Relaxed structures from a DFT study of these cases:
- the reaction hexyne → C6H10(HO)* (in which the surface's Si-O bond parts, with what it took from the surface in brackets; hexyne = 3-hexyne) on amorphous SiO2 with 4.1 OH per nm²
- the reaction O-H* + hexyne → O-(hexyne·H)* (hexyne = 3-hexyne) on amorphous SiO2 with 4.1 OH per nm²
- 3-hexyne adsorbed on amorphous SiO2 with 4.1 OH per nm²

They can include metastable forms and reference structures, such as a clean host or a free molecule. Learned potentials proposed many of the starting structures, and made any amorphous part.

A slab (C6H22O60Si29), relaxed in r2SCAN+rVV10 with the first 34 atoms held:
117
Lattice="12.0481 0 0 -0.1842 12.0409 0 0 0 32.5" pbc="T T F"
H 6.495 8.504 6
H 1.397 2.37 6.221
H 5.891 4.253 6.189
H 11.44 11.547 6.236
O 0.269 11.59 6.618
O 0.771 2.226 6.933
O 8.161 3.645 7.092
H 10.634 4.226 7.212
Si 6.606 3.958 7.436
Si 6.571 8.685 7.449
Si 0.771 0.764 7.654
O 7.192 10.182 7.744
H 2.94 4.14 7.884
Si 9.444 3.98 8.027
O 5.941 2.668 8.148
O 7.549 7.546 8.092
O 5.076 8.57 8.086
O 2.237 0.405 8.21
O 6.488 5.182 8.481
O 9.145 0.083 8.704
O 11.695 0.874 8.784
O 9.067 5.368 8.81
O 3.884 10.753 8.875
O 9.703 2.679 8.951
Si 7.654 6.183 8.968
Si 7.948 10.878 9
Si 3.326 0.06 9.346
Si 10.2 1.178 9.301
Si 4.285 9.267 9.312
O 8.806 9.659 9.647
O 2.968 8.441 9.835
O 6.863 11.426 10.101
O 5.329 9.28 10.562
O 2.308 11.819 10.685
Si 3.021 4.295 9.33
O 3.012 5.891 9.462
O 4.47 1.165 9.661
Si 5.369 2.513 9.671
O 4.39 3.749 9.989
O 1.815 3.589 10.156
O 7.316 6.417 10.535
Si 2.851 7.02 10.574
O 6.532 2.615 10.812
O 10.353 1.093 10.902
Si 9.2 9.466 11.213
O 1.41 6.782 11.285
O 11.732 3.277 11.544
O 10.69 9.981 11.494
O 4.134 7.03 11.579
Si 1.298 3.309 11.667
O 9.002 7.952 11.708
Si 7.113 11.487 11.705
O 9.047 3.177 11.773
Si 10.457 2.36 11.916
Si 4.963 8.402 11.911
O 7.97 0.857 12.047
Si 7.616 2.431 12.011
Si 7.654 7.08 11.963
Si 2.007 0.276 12.142
O 8.182 10.355 12.099
O 1.945 1.913 12.225
O 0.333 11.777 12.374
O 6.409 8 12.488
O 1.692 4.567 12.65
O 5.869 11.32 12.726
Si 1.178 6.12 12.753
Si 11.422 10.566 12.81
O 3.972 9.257 12.853
O 7.931 6.048 13.168
O 2.767 11.622 13.266
O 10.738 1.83 13.407
O 11.717 6.134 13.362
O 0.23 9.312 13.369
O 7.144 2.763 13.523
O 1.967 7.172 13.722
O 10.34 11.215 13.851
Si 3.375 10.277 13.959
Si 1.174 8.454 14.375
Si 5.967 11.276 14.376
Si 10.338 0.683 14.479
H 8.037 10.422 14.536
Si 8.234 6.474 14.722
O 9.699 7.204 14.729
H 1.645 2.712 14.763
Si 11.187 6.611 14.846
O 6.264 0.727 14.947
O 8.796 0.988 14.855
Si 7.41 1.864 14.878
O 2.289 9.498 14.886
O 7.143 10.26 14.86
O 4.58 10.69 14.936
H 7.032 8.353 15.129
H 3.663 1.383 15.39
O 7.106 7.414 15.359
O 0.153 7.755 15.43
O 8.349 5.129 15.634
O 11.332 0.705 15.743
H 2.754 3.666 15.724
C 2.077 2.806 15.764
H 9.268 4.961 15.91
O 11.055 5.347 15.854
H 2.204 0.666 16.099
C 2.862 1.536 16.112
H 7.529 3.726 16.053
H 11.774 4.748 16.124
H 11.551 1.527 16.205
O 7.291 2.784 16.178
C 1.017 3.079 16.725
H 3.308 1.617 17.103
H 9.519 2.512 17.55
C 0.171 3.238 17.577
C 10.049 2.423 18.5
H 10.808 4.451 18.524
H 10.42 1.402 18.585
C 11.198 3.431 18.599
H 9.327 2.597 19.298
H 11.677 3.358 19.58

A slab (C6H22O60Si29), relaxed in r2SCAN+rVV10 with the first 34 atoms held:
117
Lattice="12.0481 0 0 -0.1842 12.0409 0 0 0 32.5" pbc="T T F"
H 6.495 8.504 6
H 1.397 2.37 6.221
H 5.891 4.253 6.189
H 11.44 11.547 6.236
O 0.269 11.59 6.618
O 0.771 2.226 6.933
O 8.161 3.645 7.092
H 10.634 4.226 7.212
Si 6.606 3.958 7.436
Si 6.571 8.685 7.449
Si 0.771 0.764 7.654
O 7.192 10.182 7.744
H 2.94 4.14 7.884
Si 9.444 3.98 8.027
O 5.941 2.668 8.148
O 7.549 7.546 8.092
O 5.076 8.57 8.086
O 2.237 0.405 8.21
O 6.488 5.182 8.481
O 9.145 0.083 8.704
O 11.695 0.874 8.784
O 9.067 5.368 8.81
O 3.884 10.753 8.875
O 9.703 2.679 8.951
Si 7.654 6.183 8.968
Si 7.948 10.878 9
Si 3.326 0.06 9.346
Si 10.2 1.178 9.301
Si 4.285 9.267 9.312
O 8.806 9.659 9.647
O 2.968 8.441 9.835
O 6.863 11.426 10.101
O 5.329 9.28 10.562
O 2.308 11.819 10.685
Si 3.017 4.298 9.33
O 3.019 5.894 9.458
O 4.471 1.164 9.661
Si 5.367 2.514 9.67
O 4.384 3.745 9.989
O 1.805 3.603 10.157
O 7.322 6.421 10.535
Si 2.853 7.02 10.574
O 6.533 2.621 10.806
O 10.351 1.098 10.903
Si 9.197 9.472 11.214
O 1.415 6.777 11.287
O 10.682 10.004 11.484
O 11.734 3.275 11.563
O 4.138 7.03 11.579
Si 1.302 3.318 11.672
O 9.003 7.96 11.716
Si 7.108 11.491 11.705
O 9.046 3.178 11.785
Si 10.456 2.359 11.923
Si 4.965 8.401 11.912
O 7.964 0.861 12.043
Si 7.61 2.435 12.01
Si 7.659 7.08 11.966
Si 2.011 0.289 12.136
O 8.179 10.36 12.104
O 1.961 1.923 12.216
O 0.329 11.808 12.36
O 6.411 7.995 12.493
O 1.703 4.572 12.655
O 5.865 11.321 12.727
Si 1.19 6.122 12.762
Si 11.431 10.588 12.79
O 3.976 9.256 12.855
O 7.941 6.038 13.162
O 0.258 9.336 13.317
O 2.764 11.622 13.258
O 10.729 1.818 13.413
O 11.729 6.147 13.366
O 7.117 2.766 13.516
O 1.973 7.196 13.714
O 10.368 11.22 13.861
Si 3.375 10.282 13.954
Si 1.175 8.481 14.346
H 3.701 3.093 14.441
Si 5.958 11.277 14.378
Si 10.298 0.679 14.477
H 8.01 10.38 14.488
Si 8.262 6.433 14.719
O 9.712 7.179 14.734
O 8.753 0.98 14.826
O 6.235 0.728 14.949
H 3.287 1.435 14.906
Si 7.374 1.867 14.872
H 1.236 2.89 14.892
Si 11.213 6.625 14.855
O 2.283 9.518 14.883
O 7.13 10.254 14.861
O 4.572 10.689 14.94
H 7.023 8.282 15.149
C 3.335 2.466 15.255
O 7.126 7.348 15.384
O 0.138 7.82 15.404
O 8.416 5.072 15.602
H 3.946 7.175 15.568
C 1.952 2.938 15.72
O 11.228 0.742 15.8
O 11.187 5.38 15.9
H 9.312 4.946 15.957
H 4.053 2.518 16.074
H 7.554 3.706 16.065
O 7.274 2.776 16.18
H 0.013 5.095 16.235
C 2.024 4.291 16.255
H 11.018 1.397 16.467
H 1.571 2.258 16.488
C 2.252 5.384 16.719
C 4.012 7.118 16.655
H 4.805 6.413 16.901
H 4.291 8.1 17.038
H 1.902 7.422 17.081
C 2.674 6.669 17.258
H 2.767 6.584 18.345

A slab (C6H22O60Si29), relaxed in r2SCAN+rVV10 with the first 34 atoms held:
117
Lattice="12.0481 0 0 -0.1842 12.0409 0 0 0 32.5" pbc="T T F"
H 6.495 8.504 6
H 1.397 2.37 6.221
H 5.891 4.253 6.189
H 11.44 11.547 6.236
O 0.269 11.59 6.618
O 0.771 2.226 6.933
O 8.161 3.645 7.092
H 10.634 4.226 7.212
Si 6.606 3.958 7.436
Si 6.571 8.685 7.449
Si 0.771 0.764 7.654
O 7.192 10.182 7.744
H 2.94 4.14 7.884
Si 9.444 3.98 8.027
O 5.941 2.668 8.148
O 7.549 7.546 8.092
O 5.076 8.57 8.086
O 2.237 0.405 8.21
O 6.488 5.182 8.481
O 9.145 0.083 8.704
O 11.695 0.874 8.784
O 9.067 5.368 8.81
O 3.884 10.753 8.875
O 9.703 2.679 8.951
Si 7.654 6.183 8.968
Si 7.948 10.878 9
Si 3.326 0.06 9.346
Si 10.2 1.178 9.301
Si 4.285 9.267 9.312
O 8.806 9.659 9.647
O 2.968 8.441 9.835
O 6.863 11.426 10.101
O 5.329 9.28 10.562
O 2.308 11.819 10.685
Si 3.02 4.297 9.328
O 3.031 5.894 9.449
O 4.472 1.163 9.662
Si 5.369 2.513 9.67
O 4.384 3.742 9.991
O 1.805 3.61 10.157
O 7.323 6.42 10.537
Si 2.859 7.017 10.565
O 6.537 2.627 10.802
O 10.355 1.095 10.904
Si 9.201 9.473 11.213
O 1.411 6.771 11.26
O 10.69 9.992 11.49
O 11.733 3.271 11.561
O 4.136 7.028 11.577
Si 1.3 3.312 11.668
O 9.004 7.96 11.714
Si 7.109 11.491 11.704
O 9.049 3.175 11.793
Si 10.456 2.353 11.931
Si 4.961 8.402 11.911
O 7.963 0.863 12.032
Si 7.609 2.436 12.01
Si 7.657 7.085 11.966
Si 2.011 0.279 12.141
O 8.179 10.358 12.099
O 1.957 1.915 12.208
O 0.338 11.782 12.387
O 6.408 8 12.49
O 1.691 4.57 12.655
Si 1.178 6.123 12.732
O 5.867 11.321 12.726
O 3.963 9.259 12.844
Si 11.408 10.582 12.813
O 7.94 6.056 13.173
O 11.713 6.146 13.331
O 2.77 11.629 13.272
O 10.743 1.828 13.425
O 0.203 9.322 13.386
O 7.109 2.767 13.511
O 1.962 7.184 13.695
O 10.319 11.233 13.84
Si 3.375 10.277 13.956
Si 1.168 8.457 14.364
Si 5.957 11.285 14.378
Si 10.315 0.702 14.518
H 8.023 10.431 14.467
H 0.536 2.521 14.66
Si 8.24 6.47 14.731
O 8.737 0.967 14.791
Si 11.198 6.599 14.825
O 9.71 7.19 14.751
O 6.215 0.738 14.947
Si 7.372 1.865 14.867
O 2.281 9.501 14.879
O 7.153 10.285 14.859
O 4.581 10.67 14.937
H 1.994 1.611 15.015
H 7.044 8.356 15.133
O 7.122 7.42 15.37
O 0.168 7.731 15.423
C 1.175 2.179 15.472
H 2.159 4.112 15.535
O 8.345 5.121 15.635
O 11.105 5.302 15.808
H 9.253 4.923 15.919
H 11.882 4.758 15.97
C 11.236 0.694 16.091
H 7.523 3.713 16.065
H 10.709 9.905 16.14
O 7.282 2.772 16.176
C 1.784 3.361 16.233
C 0.387 1.261 16.352
H 2.616 3.043 16.858
H 1.062 3.818 16.919
H 9.338 11.791 16.995
C 10.959 10.379 17.089
C 10.423 11.814 17.131
H -0.001 10.348 17.189
O 1.055 1.051 17.518
H 10.526 9.772 17.886
H 10.738 0.199 18.136
H 0.556 0.429 18.061

A slab (C6H22O60Si29), relaxed in r2SCAN+rVV10 with the first 34 atoms held:
117
Lattice="12.0481 0 0 -0.1842 12.0409 0 0 0 32.5" pbc="T T F"
H 6.495 8.504 6
H 1.397 2.37 6.221
H 5.891 4.253 6.189
H 11.44 11.547 6.236
O 0.269 11.59 6.618
O 0.771 2.226 6.933
O 8.161 3.645 7.092
H 10.634 4.226 7.212
Si 6.606 3.958 7.436
Si 6.571 8.685 7.449
Si 0.771 0.764 7.654
O 7.192 10.182 7.744
H 2.94 4.14 7.884
Si 9.444 3.98 8.027
O 5.941 2.668 8.148
O 7.549 7.546 8.092
O 5.076 8.57 8.086
O 2.237 0.405 8.21
O 6.488 5.182 8.481
O 9.145 0.083 8.704
O 11.695 0.874 8.784
O 9.067 5.368 8.81
O 3.884 10.753 8.875
O 9.703 2.679 8.951
Si 7.654 6.183 8.968
Si 7.948 10.878 9
Si 3.326 0.06 9.346
Si 10.2 1.178 9.301
Si 4.285 9.267 9.312
O 8.806 9.659 9.647
O 2.968 8.441 9.835
O 6.863 11.426 10.101
O 5.329 9.28 10.562
O 2.308 11.819 10.685
Si 3.022 4.296 9.329
O 3.023 5.892 9.458
O 4.471 1.164 9.661
Si 5.37 2.512 9.671
O 4.388 3.745 9.991
O 1.811 3.595 10.152
O 7.316 6.417 10.535
Si 2.855 7.019 10.57
O 6.53 2.617 10.815
O 10.352 1.093 10.902
Si 9.198 9.466 11.213
O 1.41 6.777 11.272
O 11.727 3.279 11.539
O 10.689 9.978 11.491
O 4.133 7.031 11.581
Si 1.293 3.311 11.661
O 9 7.952 11.709
Si 7.111 11.488 11.706
O 9.045 3.178 11.776
Si 10.454 2.36 11.916
Si 4.961 8.404 11.912
O 7.97 0.858 12.043
Si 7.614 2.431 12.014
Si 7.652 7.08 11.964
Si 2.004 0.276 12.14
O 8.179 10.354 12.098
O 1.94 1.914 12.217
O 0.33 11.775 12.37
O 6.407 7.999 12.49
O 1.687 4.566 12.647
Si 1.177 6.121 12.741
O 5.868 11.326 12.729
O 3.97 9.264 12.849
Si 11.421 10.563 12.807
O 7.932 6.048 13.17
O 11.713 6.143 13.341
O 2.761 11.629 13.272
O 10.74 1.831 13.406
O 0.23 9.31 13.365
O 7.143 2.759 13.528
O 1.967 7.171 13.711
O 10.337 11.21 13.846
Si 3.372 10.281 13.958
Si 1.175 8.452 14.369
Si 5.963 11.282 14.38
Si 10.339 0.679 14.474
H 8.033 10.433 14.555
H 2.002 2.695 14.667
Si 8.238 6.471 14.724
O 9.704 7.196 14.734
O 8.791 0.967 14.838
Si 11.192 6.605 14.832
Si 7.416 1.857 14.882
O 2.29 9.494 14.882
O 7.136 10.261 14.863
O 4.575 10.693 14.936
O 6.259 0.731 14.956
H 4.128 3.925 14.971
H 7.031 8.347 15.133
H 2.785 5.003 15.361
O 7.11 7.409 15.364
O 0.158 7.746 15.423
O 8.356 5.125 15.634
O 11.32 0.708 15.746
C 2.369 2.887 15.679
C 3.309 4.097 15.67
O 11.083 5.323 15.824
H 9.277 4.949 15.899
H 2.922 1.99 15.977
H 11.823 4.728 16.04
H 11.695 1.532 16.091
H 7.55 3.717 16.059
O 7.319 2.775 16.185
C 1.235 3.048 16.58
H 3.732 4.268 16.659
C 0.32 3.151 17.368
H 10.326 3.277 17.824
C 11.292 3.28 18.342
H 11.394 5.436 18.584
H 11.293 2.388 18.976
C 11.422 4.54 19.203
H 0.315 4.533 19.752
H 10.601 4.588 19.918

A slab (C6H22O60Si29), relaxed in r2SCAN+rVV10 with the first 34 atoms held:
117
Lattice="12.0481 0 0 -0.1842 12.0409 0 0 0 32.5" pbc="T T F"
H 6.495 8.504 6
H 1.397 2.37 6.221
H 5.891 4.253 6.189
H 11.44 11.547 6.236
O 0.269 11.59 6.618
O 0.771 2.226 6.933
O 8.161 3.645 7.092
H 10.634 4.226 7.212
Si 6.606 3.958 7.436
Si 6.571 8.685 7.449
Si 0.771 0.764 7.654
O 7.192 10.182 7.744
H 2.94 4.14 7.884
Si 9.444 3.98 8.027
O 5.941 2.668 8.148
O 7.549 7.546 8.092
O 5.076 8.57 8.086
O 2.237 0.405 8.21
O 6.488 5.182 8.481
O 9.145 0.083 8.704
O 11.695 0.874 8.784
O 9.067 5.368 8.81
O 3.884 10.753 8.875
O 9.703 2.679 8.951
Si 7.654 6.183 8.968
Si 7.948 10.878 9
Si 3.326 0.06 9.346
Si 10.2 1.178 9.301
Si 4.285 9.267 9.312
O 8.806 9.659 9.647
O 2.968 8.441 9.835
O 6.863 11.426 10.101
O 5.329 9.28 10.562
O 2.308 11.819 10.685
Si 3.012 4.298 9.33
O 3.003 5.894 9.464
O 4.47 1.166 9.662
Si 5.366 2.518 9.67
O 4.381 3.748 9.987
O 1.803 3.6 10.157
O 7.323 6.42 10.536
Si 2.85 7.022 10.578
O 6.532 2.638 10.804
O 10.358 1.096 10.902
Si 9.203 9.478 11.215
O 1.412 6.787 11.299
O 10.69 9.998 11.501
O 11.734 3.274 11.566
O 4.137 7.028 11.577
Si 1.301 3.313 11.671
O 9.006 7.963 11.712
Si 7.112 11.495 11.704
O 9.051 3.18 11.786
Si 10.456 2.354 11.927
Si 4.966 8.4 11.91
O 7.965 0.87 12.016
Si 7.611 2.441 12.005
Si 7.661 7.086 11.962
Si 2.017 0.281 12.141
O 8.184 10.365 12.102
O 1.959 1.916 12.211
O 0.344 11.784 12.39
O 6.413 8 12.489
O 1.699 4.569 12.657
O 5.874 11.331 12.733
Si 1.187 6.119 12.767
Si 11.426 10.577 12.82
O 3.975 9.253 12.852
O 7.942 6.055 13.169
O 2.785 11.623 13.258
O 10.737 1.814 13.414
O 11.728 6.135 13.389
O 0.236 9.311 13.362
O 7.121 2.764 13.512
O 1.974 7.175 13.736
O 10.366 11.216 13.884
Si 3.388 10.281 13.954
Si 1.188 8.469 14.37
Si 5.964 11.295 14.385
Si 10.328 0.699 14.519
H 0.696 2.258 14.468
H 8.032 10.454 14.506
Si 8.249 6.48 14.72
O 9.714 7.21 14.726
O 8.736 0.924 14.76
H 3.098 2.673 14.823
Si 7.394 1.855 14.861
Si 11.205 6.642 14.861
O 2.294 9.515 14.885
O 7.152 10.288 14.869
O 4.586 10.68 14.94
O 6.22 0.747 14.958
H 7.049 8.363 15.124
H 2.754 1.047 15.414
O 7.129 7.426 15.363
O 0.169 7.786 15.444
C 1.056 2.403 15.483
C 2.554 2.106 15.579
O 8.371 5.133 15.627
H 0.888 3.46 15.72
O 11.124 5.394 15.914
H 7.577 3.707 16.046
H 9.261 4.983 15.982
C 11.194 0.822 16.117
O 7.351 2.764 16.171
C 0.235 1.569 16.412
H 11.85 5.232 16.519
H 11.049 10.078 16.492
H 2.947 2.37 16.559
H 9.322 11.815 16.963
C 10.371 12.01 17.205
C 11.093 10.674 17.405
H 0.101 10.821 17.646
O 0.745 1.641 17.671
H 10.502 0.521 18.155
H 10.635 10.092 18.207
H 0.205 1.102 18.261

A slab (C6H22O60Si29), relaxed in r2SCAN+rVV10 with the first 34 atoms held:
117
Lattice="12.0481 0 0 -0.1842 12.0409 0 0 0 32.5" pbc="T T F"
H 6.495 8.504 6
H 1.397 2.37 6.221
H 5.891 4.253 6.189
H 11.44 11.547 6.236
O 0.269 11.59 6.618
O 0.771 2.226 6.933
O 8.161 3.645 7.092
H 10.634 4.226 7.212
Si 6.606 3.958 7.436
Si 6.571 8.685 7.449
Si 0.771 0.764 7.654
O 7.192 10.182 7.744
H 2.94 4.14 7.884
Si 9.444 3.98 8.027
O 5.941 2.668 8.148
O 7.549 7.546 8.092
O 5.076 8.57 8.086
O 2.237 0.405 8.21
O 6.488 5.182 8.481
O 9.145 0.083 8.704
O 11.695 0.874 8.784
O 9.067 5.368 8.81
O 3.884 10.753 8.875
O 9.703 2.679 8.951
Si 7.654 6.183 8.968
Si 7.948 10.878 9
Si 3.326 0.06 9.346
Si 10.2 1.178 9.301
Si 4.285 9.267 9.312
O 8.806 9.659 9.647
O 2.968 8.441 9.835
O 6.863 11.426 10.101
O 5.329 9.28 10.562
O 2.308 11.819 10.685
Si 3.012 4.298 9.329
O 3.019 5.894 9.459
O 4.473 1.163 9.661
Si 5.364 2.515 9.669
O 4.377 3.742 9.99
O 1.794 3.603 10.147
O 7.323 6.423 10.536
Si 2.853 7.02 10.574
O 6.532 2.628 10.804
O 10.351 1.096 10.903
Si 9.199 9.475 11.214
O 1.414 6.781 11.284
O 10.686 10.005 11.481
O 11.731 3.272 11.571
O 4.137 7.031 11.579
Si 1.299 3.318 11.665
O 9.003 7.963 11.718
Si 7.107 11.491 11.705
O 9.045 3.178 11.788
Si 10.453 2.356 11.927
Si 4.963 8.403 11.912
O 7.96 0.865 12.037
Si 7.606 2.438 12.008
Si 7.658 7.083 11.967
Si 2.015 0.289 12.137
O 8.182 10.364 12.103
O 1.964 1.923 12.201
O 0.335 11.803 12.37
O 6.409 7.997 12.495
O 1.708 4.572 12.642
O 5.867 11.321 12.73
Si 1.195 6.121 12.758
O 3.97 9.263 12.849
Si 11.433 10.582 12.791
O 7.945 6.044 13.165
O 0.252 9.328 13.322
O 2.772 11.638 13.266
O 10.72 1.81 13.418
O 11.735 6.143 13.363
O 7.11 2.767 13.513
O 1.978 7.195 13.711
O 10.367 11.214 13.86
Si 3.374 10.288 13.953
Si 1.178 8.476 14.347
Si 5.953 11.281 14.382
Si 10.277 0.668 14.476
H 8.013 10.402 14.503
H 2.529 2.725 14.557
Si 8.269 6.435 14.722
O 9.724 7.169 14.744
O 8.727 0.955 14.805
O 6.209 0.737 14.948
Si 7.362 1.864 14.867
Si 11.224 6.612 14.856
O 2.28 9.521 14.879
O 7.131 10.268 14.87
O 4.574 10.678 14.942
H 0.868 2.63 15.091
H 7.034 8.288 15.152
C 1.895 2.772 15.446
O 7.137 7.354 15.388
O 0.15 7.806 15.409
H 3.944 7.041 15.512
O 8.415 5.072 15.604
O 11.182 0.74 15.815
H 2.116 0.675 15.928
H 9.313 4.934 15.948
O 11.2 5.357 15.889
C 2.045 4.093 16.039
H 7.564 3.702 16.06
O 7.294 2.769 16.178
H 0.025 5.012 16.161
C 2.276 1.642 16.407
H 10.899 1.32 16.524
C 2.269 5.159 16.568
C 4.017 6.912 16.592
H 3.325 1.721 16.692
H 4.817 6.199 16.788
H 1.907 7.171 17.041
H 4.293 7.869 17.037
C 2.687 6.415 17.173
H 1.67 1.675 17.313
H 2.785 6.271 18.254

A slab (H12O60Si29), relaxed in r2SCAN+rVV10 with the first 34 atoms held:
101
Lattice="12.0481 0 0 -0.1842 12.0409 0 0 0 32.5" pbc="T T F"
H 6.495 8.504 6
H 1.397 2.37 6.221
H 5.891 4.253 6.189
H 11.44 11.547 6.236
O 0.269 11.591 6.618
O 0.771 2.226 6.933
O 8.161 3.645 7.092
H 10.633 4.226 7.212
Si 6.606 3.958 7.436
Si 6.571 8.685 7.449
Si 0.771 0.764 7.654
O 7.192 10.182 7.744
H 2.94 4.14 7.884
Si 9.444 3.98 8.027
O 5.941 2.668 8.148
O 7.549 7.546 8.092
O 5.076 8.57 8.086
O 2.237 0.405 8.21
O 6.488 5.182 8.481
O 9.145 0.083 8.704
O 11.695 0.874 8.784
O 9.067 5.368 8.81
O 3.884 10.753 8.875
O 9.703 2.679 8.951
Si 7.654 6.183 8.968
Si 7.948 10.878 9.001
Si 3.326 0.06 9.347
Si 10.2 1.178 9.301
Si 4.285 9.267 9.312
O 8.806 9.659 9.647
O 2.968 8.441 9.835
O 6.863 11.426 10.101
O 5.329 9.28 10.562
O 2.308 11.819 10.685
Si 3.018 4.295 9.329
O 3.018 5.892 9.453
O 4.471 1.164 9.66
Si 5.367 2.514 9.669
O 4.386 3.747 9.988
O 1.81 3.597 10.158
O 7.321 6.419 10.536
Si 2.854 7.018 10.567
O 6.531 2.623 10.808
O 10.35 1.094 10.902
Si 9.196 9.473 11.216
O 1.409 6.779 11.269
O 11.73 3.275 11.549
O 10.681 9.997 11.503
O 4.136 7.026 11.574
Si 1.298 3.308 11.669
O 9 7.96 11.715
Si 7.105 11.491 11.705
O 9.043 3.179 11.779
Si 10.453 2.361 11.915
Si 4.96 8.4 11.91
O 7.964 0.861 12.036
Si 7.609 2.434 12.011
Si 7.655 7.082 11.966
Si 2.011 0.279 12.143
O 8.177 10.361 12.104
O 1.949 1.913 12.218
O 0.335 11.781 12.373
O 6.406 7.998 12.49
O 1.687 4.569 12.651
Si 1.177 6.12 12.737
O 5.861 11.322 12.724
O 3.963 9.254 12.846
Si 11.425 10.575 12.815
O 7.939 6.05 13.17
O 11.711 6.141 13.338
O 2.765 11.619 13.268
O 10.729 1.827 13.405
O 0.223 9.311 13.366
O 7.128 2.759 13.521
O 1.962 7.171 13.709
O 10.368 11.226 13.883
Si 3.369 10.272 13.956
Si 1.171 8.45 14.366
Si 5.949 11.277 14.377
Si 10.297 0.702 14.474
H 8.009 10.406 14.47
Si 8.233 6.459 14.73
O 8.738 0.933 14.807
Si 11.194 6.599 14.829
O 9.702 7.18 14.758
O 6.218 0.73 14.947
Si 7.377 1.851 14.873
O 2.281 9.493 14.883
O 7.135 10.266 14.855
O 4.573 10.669 14.937
H 7.025 8.338 15.132
O 7.109 7.401 15.367
O 0.151 7.745 15.421
O 8.341 5.107 15.63
O 11.237 0.952 15.769
O 11.109 5.304 15.82
H 11.838 4.683 15.886
H 9.248 4.92 15.923
H 7.532 3.698 16.071
O 7.311 2.753 16.185
H 10.981 0.568 16.608

A slab (C6H22O60Si29), relaxed in r2SCAN+rVV10 with the first 34 atoms held:
117
Lattice="12.0481 0 0 -0.1842 12.0409 0 0 0 32.5" pbc="T T F"
H 6.495 8.504 6
H 1.397 2.37 6.221
H 5.891 4.253 6.189
H 11.44 11.547 6.236
O 0.269 11.59 6.618
O 0.771 2.226 6.933
O 8.161 3.645 7.092
H 10.634 4.226 7.212
Si 6.606 3.958 7.436
Si 6.571 8.685 7.449
Si 0.771 0.764 7.654
O 7.192 10.182 7.744
H 2.94 4.14 7.884
Si 9.444 3.98 8.027
O 5.941 2.668 8.148
O 7.549 7.546 8.092
O 5.076 8.57 8.086
O 2.237 0.405 8.21
O 6.488 5.182 8.481
O 9.145 0.083 8.704
O 11.695 0.874 8.784
O 9.067 5.368 8.81
O 3.884 10.753 8.875
O 9.703 2.679 8.951
Si 7.654 6.183 8.968
Si 7.948 10.878 9.001
Si 3.326 0.06 9.347
Si 10.2 1.178 9.301
Si 4.285 9.267 9.312
O 8.806 9.659 9.647
O 2.968 8.441 9.835
O 6.863 11.426 10.101
O 5.329 9.28 10.562
O 2.308 11.819 10.685
Si 3.023 4.299 9.329
O 3.032 5.895 9.451
O 4.471 1.163 9.659
Si 5.362 2.512 9.663
O 4.391 3.747 9.99
O 1.817 3.599 10.154
O 7.317 6.421 10.533
Si 2.85 7.017 10.567
O 6.535 2.602 10.793
O 10.345 1.099 10.903
Si 9.194 9.469 11.217
O 1.401 6.771 11.254
O 11.735 3.285 11.529
O 10.668 10.014 11.521
O 4.131 7.028 11.578
Si 1.303 3.32 11.668
O 8.999 7.956 11.714
Si 7.103 11.485 11.702
O 9.038 3.184 11.751
Si 10.456 2.38 11.9
Si 4.962 8.398 11.912
Si 7.615 2.431 11.986
Si 7.658 7.072 11.968
Si 2.004 0.284 12.141
O 7.96 0.853 12.073
O 8.165 10.35 12.105
O 1.95 1.92 12.214
O 0.322 11.802 12.381
O 6.406 7.984 12.497
O 1.695 4.581 12.642
Si 1.165 6.13 12.734
O 5.851 11.308 12.709
Si 11.4 10.607 12.835
O 3.978 9.256 12.857
O 7.944 6.017 13.148
O 11.71 6.155 13.335
O 2.759 11.618 13.264
O 10.714 1.87 13.399
O 0.192 9.356 13.411
O 7.12 2.78 13.491
O 1.953 7.208 13.676
O 10.319 11.282 13.875
Si 3.362 10.273 13.958
Si 1.153 8.461 14.373
H 7.988 10.309 14.388
Si 5.953 11.25 14.356
Si 10.321 0.751 14.493
Si 8.289 6.36 14.719
O 9.714 7.147 14.739
Si 7.364 1.874 14.831
O 7.138 10.248 14.84
O 6.259 0.712 14.91
O 8.801 1.131 14.929
H 5.646 4.468 14.857
Si 11.215 6.564 14.861
O 2.281 9.496 14.884
O 4.568 10.688 14.938
H 3.16 4.461 15.186
H 7.024 8.173 15.201
H 4.269 6.697 15.422
O 7.131 7.236 15.413
O 0.161 7.738 15.428
O 8.577 5.002 15.544
O 11.317 0.799 15.761
C 5.165 4.103 15.761
H 7.924 4.318 15.785
O 11.292 5.286 15.845
C 3.809 4.664 16.046
H 10.411 4.903 15.989
O 7.154 2.856 16.116
H 11.414 1.624 16.241
C 3.855 6.176 16.287
C 5.836 3.229 16.508
H 2.852 6.564 16.474
H 3.352 4.166 16.902
H 4.486 6.413 17.146
H 5.545 1.493 17.662
C 5.456 2.578 17.789
H 4.408 2.788 18.003
H 7.388 2.825 18.752
C 6.337 3.034 18.955
H 6.23 4.106 19.122
H 6.06 2.515 19.873
